Relaxed surfaces of HgSn11Li8Br32 (C2/m)

Miller indices refer to the conventional cell with roughly a = 14.7 Å, b = 17.1 Å, c = 13.2 Å, beta = 100.8°. A slab's termination, or an adsorbate's site, needn't be the most stable one. Unless it was free, the lattice is the bulk crystal's, which may come from another functional.

A (001) slab (32 Br, 1 Hg, 8 Li and 11 Sn atoms), relaxed in r2SCAN with the first 20 atoms held:
52
Lattice="11.3305 0 0 -1.5749 11.2205 0 0 0 25.2417" pbc="T T F"
Br 9.065 0.436 10.872
Br 5.713 3.226 10.912
Br 2.4 6.106 10.912
Br -0.828 9.038 10.872
Br 1.586 1.824 11.03
Br 9.816 4.726 10.972
Br 3.316 10.378 10.972
Br 6.445 7.413 11.087
Li 8.173 2.768 11.437
Li 1.605 8.478 11.437
Li 1.62 1.864 13.647
Li 6.501 7.477 13.704
Br 8.154 2.843 14.069
Br 1.682 8.47 14.069
Br 4.038 1.418 14.232
Br 0.843 4.195 14.232
Br 4.81 5.532 14.195
Br 8.938 7.024 14.206
Br 5.713 9.827 14.206
Br 9.703 11.16 14.207
Br 6.468 0.859 7.583
Br 3.304 3.8 7.559
Br 7.352 5.095 7.606
Br -0.049 6.525 7.583
Br 4.023 7.989 7.606
Br 8.15 9.373 7.617
Br 10.578 2.179 7.674
Br 0.687 10.779 7.674
Li 8.136 2.73 7.767
Li 1.572 8.437 7.767
Sn 4.846 5.574 9.213
Hg 9.722 11.182 9.22
Sn 4.085 1.375 9.308
Sn 0.794 4.236 9.308
Sn 8.96 7.018 9.282
Sn 5.704 9.848 9.282
Sn 8.935 0.433 15.867
Sn 5.641 3.3 15.868
Sn 9.76 4.705 15.933
Sn 2.484 6.045 15.868
Sn -0.813 8.908 15.867
Sn 3.302 10.319 15.933
Li 1.647 1.894 17.354
Li 6.518 7.496 17.46
Br 6.434 0.891 17.592
Br 10.549 2.333 17.581
Br 3.298 3.794 17.563
Br 7.294 5.153 17.587
Br -0.012 6.495 17.592
Br 4.089 7.94 17.587
Br 8.169 9.396 17.568
Br 0.844 10.771 17.581

A (20-1) slab (64 Br, 2 Hg, 16 Li and 22 Sn atoms), relaxed in r2SCAN with the first 48 atoms held:
104
Lattice="16.4643 0 0 -7.5829 14.6141 0 0 0 28.2" pbc="T T F"
Li 2.769 3.41 11.359
Li 10.903 3.38 11.4
Li 7.13 10.586 11.359
Li -1.075 10.659 11.384
Br 0.617 4.643 12.243
Br -3.194 11.947 12.224
Br 5.045 11.928 12.243
Br 8.793 4.662 12.271
Br 4.718 4.803 12.26
Br 6.791 8.214 12.26
Br 6.59 1.035 12.437
Br 14.803 1.01 12.441
Br 2.45 1.08 12.362
Br 10.646 1.059 12.364
Br 12.845 4.677 12.364
Br 2.763 8.327 12.423
Br 10.997 8.288 12.437
Br -1.404 8.359 12.384
Br 9.051 11.943 12.362
Br 0.815 12.011 12.384
Sn -1.595 3.374 14.1
Sn 6.652 3.385 14.08
Sn 0.711 7.169 14.1
Sn 8.941 7.151 14.08
Sn -5.384 10.699 14.12
Sn 2.845 10.681 14.1
Sn -3.096 14.466 14.12
Sn 5.152 14.476 14.1
Br 0.493 2.177 15.836
Br 4.549 2.201 15.763
Br 8.69 2.157 15.838
Br 12.8 2.227 15.759
Br 2.742 5.84 15.816
Br 10.969 5.908 15.838
Br 0.794 9.523 15.777
Br 4.961 9.491 15.816
Br 9.023 9.562 15.763
Br 7.176 13.174 15.836
Br -3.234 9.636 15.94
Br -1.162 13.047 15.94
Br -5.237 13.188 15.929
Br -1.488 5.922 15.957
Br 6.75 5.904 15.976
Br 2.939 13.208 15.957
Li 4.631 7.191 16.816
Li -3.574 7.264 16.841
Li 0.788 14.441 16.841
Li -7.346 14.47 16.8
Sn 12.411 4.631 7.44
Sn 8.568 9.648 7.391
Sn 0.502 12.024 7.448
Sn 4.309 5.107 7.481
Br 14.515 3.547 8.677
Br 10.718 10.528 8.689
Br 2.528 10.814 8.732
Br 6.493 4.176 8.819
Br 12.715 7.017 8.766
Br 8.705 7.332 8.805
Br 0.323 7.393 8.839
Br 0.654 14.34 8.831
Br 0.347 0.581 8.927
Br 10.514 3.599 8.915
Br 2.484 3.896 8.876
Br 4.497 7.38 8.918
Br 6.777 10.839 8.883
Br 4.982 14.538 8.905
Br 4.268 0.203 9.011
Br -1.499 11.204 8.968
Li 14.552 1.093 9.854
Li 10.775 8.302 9.923
Li 2.293 8.423 9.869
Sn -5.455 13.72 10.317
Li -1.498 13.869 10.386
Sn -1.408 6.104 10.562
Sn 3.126 13.452 10.561
Hg 6.627 6.058 10.727
Hg -3.071 11.792 17.473
Sn 0.43 4.398 17.639
Sn 4.964 11.746 17.638
Li 5.054 3.981 17.814
Sn 9.011 4.13 17.883
Li 13.051 2.144 18.346
Li 1.264 9.427 18.331
Li 9.246 9.549 18.277
Br 6.871 3.033 19.189
Br 5.056 6.647 19.232
Br 10.792 2.656 19.273
Br -1.425 3.312 19.295
Br -3.22 7.012 19.317
Br -0.94 10.47 19.282
Br 1.072 13.954 19.324
Br -6.958 14.251 19.285
Br 2.903 3.511 19.369
Br -5.149 10.519 19.394
Br 3.233 10.457 19.361
Br 7.306 10.834 19.434
Br -2.937 13.674 19.381
Br 1.028 7.037 19.468
Br 9.303 7.322 19.511
Br 5.506 14.303 19.523
Sn -0.753 12.744 20.718
Sn 3.055 5.826 20.752
Sn 11.452 8.202 20.809
Sn 7.61 13.22 20.76

A (001) slab (32 Br, 1 Hg, 8 Li and 11 Sn atoms), relaxed in r2SCAN with the first 18 atoms held:
52
Lattice="11.3305 0 0 -1.5749 11.2205 0 0 0 27.3961" pbc="T T F"
Li 3.255 3.744 11.482
Li 8.135 9.357 11.538
Li 8.15 2.742 13.749
Li 1.583 8.452 13.749
Br 3.311 3.808 14.098
Br 6.44 0.842 14.213
Br -0.061 6.495 14.213
Br 8.169 9.396 14.155
Br 10.584 2.183 14.314
Br 7.355 5.115 14.274
Br 4.043 7.995 14.274
Br 0.69 10.785 14.314
Hg 0 0 15.897
Sn 4.091 1.347 15.911
Sn 0.765 4.239 15.911
Sn 4.878 5.61 15.897
Sn 8.99 6.982 15.883
Sn 5.664 9.873 15.883
Br 6.314 7.263 7.599
Br 8.831 0.304 7.711
Br 9.831 4.789 7.706
Br -0.926 8.788 7.711
Br 3.376 10.401 7.706
Br 5.931 3.218 7.754
Br 2.362 6.321 7.754
Li 7.955 9.15 7.849
Br 1.643 1.89 7.867
Sn 6.577 0.856 9.343
Sn 7.222 5.079 9.332
Sn -0.067 6.632 9.343
Sn 4.025 7.858 9.332
Sn 10.682 2.346 9.392
Sn 0.838 10.904 9.392
Br 0.044 0.05 11.105
Br 4.864 5.595 11.065
Br 3.934 1.33 11.15
Br 0.77 4.081 11.15
Br 8.912 7.092 11.155
Br 5.784 9.811 11.155
Br 8.135 2.818 11.303
Br 1.66 8.448 11.303
Li 8.215 2.817 17.327
Li 1.647 8.526 17.327
Br 5.78 3.165 17.571
Br 9.796 4.715 17.647
Br 2.331 6.164 17.571
Br 6.476 7.448 17.575
Br 3.308 10.356 17.647
Br 9.188 0.515 17.823
Br 1.582 1.82 17.819
Br -0.767 9.171 17.823
Li 0.115 0.133 18.846

A (11-1) slab (64 Br, 2 Hg, 16 Li and 22 Sn atoms), relaxed in r2SCAN with the first 52 atoms held:
104
Lattice="11.3305 0 0 -3.2082 16.1487 0 0 0 31.5918" pbc="T T F"
Br 7.376 16.12 11.54
Br 9.816 4.108 11.724
Br 8.938 8.075 11.728
Br 8.175 12.172 11.738
Sn 0.765 2.463 12.293
Sn -0.841 10.54 12.32
Li 4.942 15.983 12.323
Li 6.501 7.927 12.388
Br 0.834 12.943 12.825
Br 2.4 4.857 12.885
Br 3.311 0.736 12.99
Br 1.682 8.799 12.987
Sn 4.878 3.246 13.42
Sn 3.274 11.32 13.42
Br 6.445 5.756 13.849
Br 4.865 13.841 13.852
Br 7.355 1.634 13.954
Br 5.713 9.697 14.014
Sn 8.99 4.028 14.546
Li 1.605 6.657 14.516
Sn 7.389 12.1 14.519
Li 0.047 14.713 14.451
Br -0.061 2.384 15.115
Br -1.627 10.468 15.102
Br -2.39 14.565 15.112
Br -0.828 6.52 15.299
Br 4.043 3.301 16.304
Br 3.316 7.377 16.334
Br 2.463 11.344 16.292
Br 1.738 15.438 16.322
Sn 5.664 5.7 16.905
Sn 4.037 13.785 16.896
Li 1.583 3.137 16.981
Li 0.045 11.125 16.994
Br 8.913 0.032 17.433
Br 7.49 8.035 17.435
Br 8.169 4.015 17.515
Br 6.579 12.035 17.55
Hg 9.756 6.491 17.996
Sn 8.152 14.565 17.996
Br 1.602 0.947 18.442
Br 0.011 8.967 18.476
Br 0.69 4.947 18.556
Br -0.732 12.951 18.558
Li 8.135 1.857 18.997
Li 6.598 9.845 19.011
Sn 2.516 7.282 19.087
Sn 0.935 15.345 19.096
Br 5.718 1.638 19.699
Br 4.865 5.605 19.657
Br 4.138 9.682 19.688
Br 3.235 13.693 19.67
Br 3.147 8.997 7.15
Br 5.008 1.261 7.224
Br 3.831 5.054 7.27
Br 2.14 13.314 7.315
Sn 5.306 7.227 7.491
Sn 3.831 15.395 7.483
Br 9.319 1.802 8.082
Br 6.342 13.573 8.096
Br -1.325 15.223 8.281
Br 7.236 9.706 8.557
Li 0.029 13.123 8.564
Br 7.882 5.685 8.658
Hg 7.478 15.864 8.855
Sn 9.366 8.002 8.968
Br -0.215 10.754 9.33
Br 1.83 2.748 9.495
Br 0.894 6.623 9.595
Sn 3.986 0.922 9.733
Li 2.967 5.085 9.658
Li 8.182 3.373 9.804
Sn 2.349 9.007 9.813
Li 6.432 11.731 9.868
Br 3.53 15.505 10.201
Br 4.715 7.22 10.283
Br 5.575 3.231 10.509
Br 4.084 11.476 10.645
Br 9.091 6.213 20.625
Br 7.458 14.318 20.799
Br 9.793 2.482 21.095
Br 8.219 10.61 21.118
Li 6.656 6.084 21.407
Li 0.183 4.77 21.523
Li 5.012 14.173 21.473
Sn 0.973 0.854 21.59
Sn -0.629 8.907 21.596
Li -1.361 12.825 21.632
Br 2.372 3.216 21.727
Br 0.81 11.231 21.79
Br 1.679 7.052 21.96
Br 0.098 15.117 21.953
Sn 5.227 1.64 22.439
Sn 3.665 9.669 22.44
Br 5.843 8.021 22.838
Br 6.644 3.965 22.851
Br 5.013 12.021 22.868
Br 4.149 16.11 22.887
Sn 9.324 2.556 23.891
Br -0.682 4.836 23.947
Sn 7.749 10.62 23.918
Br -2.196 12.864 24.048
Br 0.27 0.958 24.295
Br -1.358 8.98 24.315

A (11-2) slab (64 Br, 2 Hg, 16 Li and 22 Sn atoms), relaxed in r2SCAN with the first 66 atoms held:
104
Lattice="11.3305 0 0 -4.7831 24.4198 0 0 0 30.136" pbc="T T F"
Br 1.602 4.476 11.504
Br 9.009 10.432 11.523
Br 4.87 16.66 11.496
Li 8.135 5.528 11.678
Br 0.888 22.757 11.667
Li 0.03 17.746 11.777
Sn 0.029 1.962 12.039
Sn 3.303 14.172 12.039
Li 6.576 10.598 12.301
Br 5.718 5.588 12.41
Li -1.53 22.817 12.4
Br 1.736 11.684 12.581
Br -2.403 17.913 12.554
Br 5.004 23.869 12.573
Sn 4.144 3.098 12.766
Sn 7.415 15.32 12.79
Br 5.78 12.879 13.138
Br 2.476 0.676 13.165
Br 9.808 6.846 13.186
Br 1.741 19.095 13.192
Br 6.443 1.781 13.918
Br 2.467 7.968 13.905
Br -1.636 14.009 13.934
Br 5.915 20.117 13.967
Sn 0.792 5.551 14.338
Sn 4.09 17.754 14.35
Br 6.498 9.186 14.521
Br -1.564 21.372 14.582
Br 10.571 3.044 14.712
Li 1.68 10.219 14.75
Br 2.468 15.304 14.692
Li 5.023 22.386 14.749
Sn 4.907 6.687 15.065
Hg -3.15 18.896 15.065
Li 8.134 3.154 15.38
Br -0.757 10.329 15.417
Li 0.008 15.407 15.381
Br 2.563 22.488 15.438
Br 6.595 16.421 15.548
Br 3.316 4.187 15.609
Sn 9.022 7.822 15.792
Sn 0.941 20.038 15.78
Br 7.347 5.405 16.225
Br 3.371 11.592 16.212
Br -0.885 17.675 16.163
Br 6.667 23.784 16.196
Br 0.006 6.527 16.944
Br 3.29 18.697 16.937
Br 4.034 0.494 16.991
Br 7.338 12.697 16.964
Sn -2.384 22.473 17.34
Sn 5.67 10.275 17.364
Br 8.078 1.689 17.549
Br 0.027 13.924 17.556
Br 7.434 19.88 17.576
Br 4.096 7.785 17.719
Li 6.56 14.976 17.73
Li 3.238 2.775 17.829
Sn -1.546 11.411 18.091
Sn 1.728 23.62 18.091
Li 5.001 20.046 18.353
Li 1.679 7.845 18.452
Br 4.143 15.036 18.463
Br 0.805 2.941 18.607
Br 8.212 8.897 18.626
Br 0.161 21.132 18.633
Br 3.505 9.973 7.039
Br 7.832 10.703 7.689
Sn 5.523 8.193 8.024
Br 0.372 12.246 8.588
Br 3.835 6.208 8.706
Br 0.381 8.308 8.88
Hg 9.187 9.039 9.217
Li 6.663 12.301 9.27
Br 7.99 6.674 9.36
Br 4.191 12.996 9.378
Sn 2.462 10.688 9.488
Li 1.709 6.463 9.894
Br 8.175 14.222 10.116
Br 4.953 2.136 10.305
Br 5.285 9.352 10.499
Br 0.797 15.565 10.875
Br 9.041 3.259 11.049
Sn -0.708 13.027 11.189
Sn 7.137 0.634 11.413
Sn 10.743 0.545 18.72
Sn 2.424 12.455 18.88
Br 4.102 22.31 19.038
Li -1.361 18.557 19.05
Br 0.906 10.021 19.383
Br -3.138 16.391 19.369
Br 0.744 17.232 19.734
Br -3.219 23.468 19.819
Br 4.791 11.116 19.997
Br 5.118 18.477 20.398
Sn -0.64 14.952 20.55
Br 8.906 12.23 20.752
Li 6.529 12.728 20.829
Sn 3.593 16.138 20.936
Br -2.272 19.629 21.156
Br 1.806 13.624 21.53
Sn 7.651 17.517 21.907
Br 5.714 14.724 22.04
Br -1.392 16.129 22.943
